Relaxed structures: Im-3m Ta(110) on Cmcm SnSe(010)

9 cells of Ta(110) on 4 of SnSe(010), with [1-12] along [001]; the film is strained by +4.8% and −0.6% in the plane and −2.4% along its normal. The learned potential PET-MAD placed the film on the substrate, for up to three pairs of terminations. DFT then relaxed up to 6 Å on each side of the interface, with the rest of the substrate held and the rest of the film rigid, and the same atoms of each slab alone.

The interface (Se32Sn32Ta45), relaxed in r2SCAN+rVV10:
109
Lattice="8.4568 0 0 0 8.5105 0 0 0 46.08" pbc="T T F"
Sn 0.921 4.089 7.021
Sn 5.149 4.089 7.021
Sn 0.921 8.344 7.021
Sn 5.149 8.344 7.021
Se 3.192 2.057 7.266
Se 7.42 2.057 7.266
Se 3.192 6.312 7.266
Se 7.42 6.312 7.266
Se 1.073 4.179 9.721
Se 5.301 4.179 9.721
Se 1.073 8.434 9.721
Se 5.301 8.434 9.721
Sn 3.019 1.94 9.969
Sn 7.248 1.94 9.969
Sn 3.019 6.195 9.969
Sn 7.248 6.195 9.969
Sn 1.057 2.128 12.957
Sn 5.285 2.128 12.957
Sn 1.057 6.383 12.957
Sn 5.285 6.383 12.957
Se 3.171 0 13.203
Se 7.4 0 13.203
Se 3.171 4.255 13.203
Se 7.4 4.255 13.203
Se 1.057 2.128 15.663
Se 5.285 2.128 15.663
Se 1.057 6.383 15.663
Se 5.285 6.383 15.663
Sn 3.171 0 15.909
Sn 7.4 0 15.909
Sn 3.171 4.255 15.909
Sn 7.4 4.255 15.909
Sn 1.057 0 18.826
Sn 5.285 0 18.826
Sn 1.057 4.255 18.826
Sn 5.285 4.255 18.826
Se 3.171 2.128 19.072
Se 7.4 2.128 19.072
Se 3.171 6.383 19.072
Se 7.4 6.383 19.072
Se 1.057 0 21.532
Se 5.285 0 21.532
Se 1.057 4.255 21.532
Se 5.285 4.255 21.532
Sn 3.171 2.128 21.778
Sn 7.4 2.128 21.778
Sn 3.171 6.383 21.778
Sn 7.4 6.383 21.778
Sn 5.116 2.767 24.319
Sn 0.865 2.469 24.598
Sn 5.002 6.856 24.724
Se 3.003 0.159 24.807
Sn 0.804 7.076 24.841
Se 3.385 4.702 24.904
Se 7.584 0.599 25.271
Se 7.218 4.255 25.255
Sn 2.327 2.972 27.473
Sn 7.99 6.702 27.678
Sn 5.078 7.17 27.7
Sn 7.942 3.509 27.755
Se 5.372 1.29 28.07
Se 1.852 0.399 28.165
Se 5.187 4.36 28.285
Se 2.253 5.772 28.347
Ta 3.654 0.854 29.986
Ta 6.429 2.68 30.047
Ta 0.723 1.83 30.076
Ta 3.526 3.673 30.107
Ta 0.759 4.626 30.109
Ta 6.548 5.59 30.092
Ta 0.861 7.496 30.114
Ta 6.576 8.374 30.051
Ta 3.758 6.556 30.227
Ta 5.035 1.812 32.337
Ta 7.869 0.855 32.377
Ta 2.21 2.719 32.365
Ta 7.862 3.677 32.377
Ta 5.062 4.638 32.367
Ta 2.226 5.569 32.399
Ta 7.888 6.537 32.399
Ta 5.109 7.512 32.39
Ta 2.257 8.421 32.352
Ta 3.646 0.861 34.634
Ta 0.827 1.807 34.634
Ta 6.465 2.752 34.634
Ta 3.646 3.698 34.634
Ta 0.827 4.643 34.634
Ta 6.465 5.589 34.634
Ta 3.646 6.535 34.634
Ta 0.827 7.48 34.634
Ta 6.465 8.426 34.634
Ta 7.873 0.862 36.953
Ta 5.054 1.808 36.953
Ta 2.235 2.753 36.953
Ta 7.873 3.699 36.953
Ta 5.054 4.644 36.953
Ta 2.235 5.59 36.953
Ta 7.873 6.535 36.953
Ta 5.054 7.481 36.953
Ta 2.235 8.427 36.953
Ta 3.641 0.861 39.095
Ta 0.822 1.806 39.095
Ta 6.46 2.752 39.095
Ta 3.641 3.697 39.095
Ta 0.822 4.643 39.095
Ta 6.46 5.589 39.095
Ta 3.641 6.534 39.095
Ta 0.822 7.48 39.095
Ta 6.46 8.426 39.095

The strained slab of Im-3m Ta(110) alone (Ta45), relaxed in r2SCAN+rVV10:
45
Lattice="8.4568 0 0 0 8.5105 0 0 0 22.4" pbc="T T F"
Ta 3.658 0.833 6.727
Ta 0.839 1.778 6.727
Ta 6.477 2.724 6.726
Ta 3.658 3.669 6.726
Ta 0.84 4.614 6.726
Ta 6.479 5.56 6.726
Ta 3.66 6.506 6.726
Ta 0.841 7.451 6.727
Ta 6.478 8.397 6.727
Ta 7.887 0.832 8.918
Ta 5.068 1.778 8.918
Ta 2.249 2.723 8.918
Ta 7.887 3.669 8.918
Ta 5.069 4.615 8.918
Ta 2.25 5.56 8.918
Ta 7.888 6.506 8.918
Ta 5.069 7.452 8.918
Ta 2.25 8.397 8.918
Ta 3.659 0.832 11.201
Ta 0.84 1.778 11.201
Ta 6.478 2.724 11.201
Ta 3.659 3.669 11.201
Ta 0.84 4.615 11.201
Ta 6.478 5.56 11.201
Ta 3.659 6.506 11.201
Ta 0.84 7.452 11.201
Ta 6.478 8.397 11.201
Ta 7.886 0.833 13.519
Ta 5.067 1.779 13.519
Ta 2.248 2.724 13.519
Ta 7.886 3.67 13.519
Ta 5.067 4.616 13.519
Ta 2.248 5.561 13.519
Ta 7.886 6.507 13.519
Ta 5.067 7.452 13.519
Ta 2.248 8.398 13.519
Ta 3.655 0.832 15.662
Ta 0.836 1.778 15.662
Ta 6.474 2.723 15.662
Ta 3.655 3.669 15.662
Ta 0.836 4.614 15.662
Ta 6.474 5.56 15.662
Ta 3.655 6.506 15.662
Ta 0.836 7.451 15.662
Ta 6.474 8.397 15.662
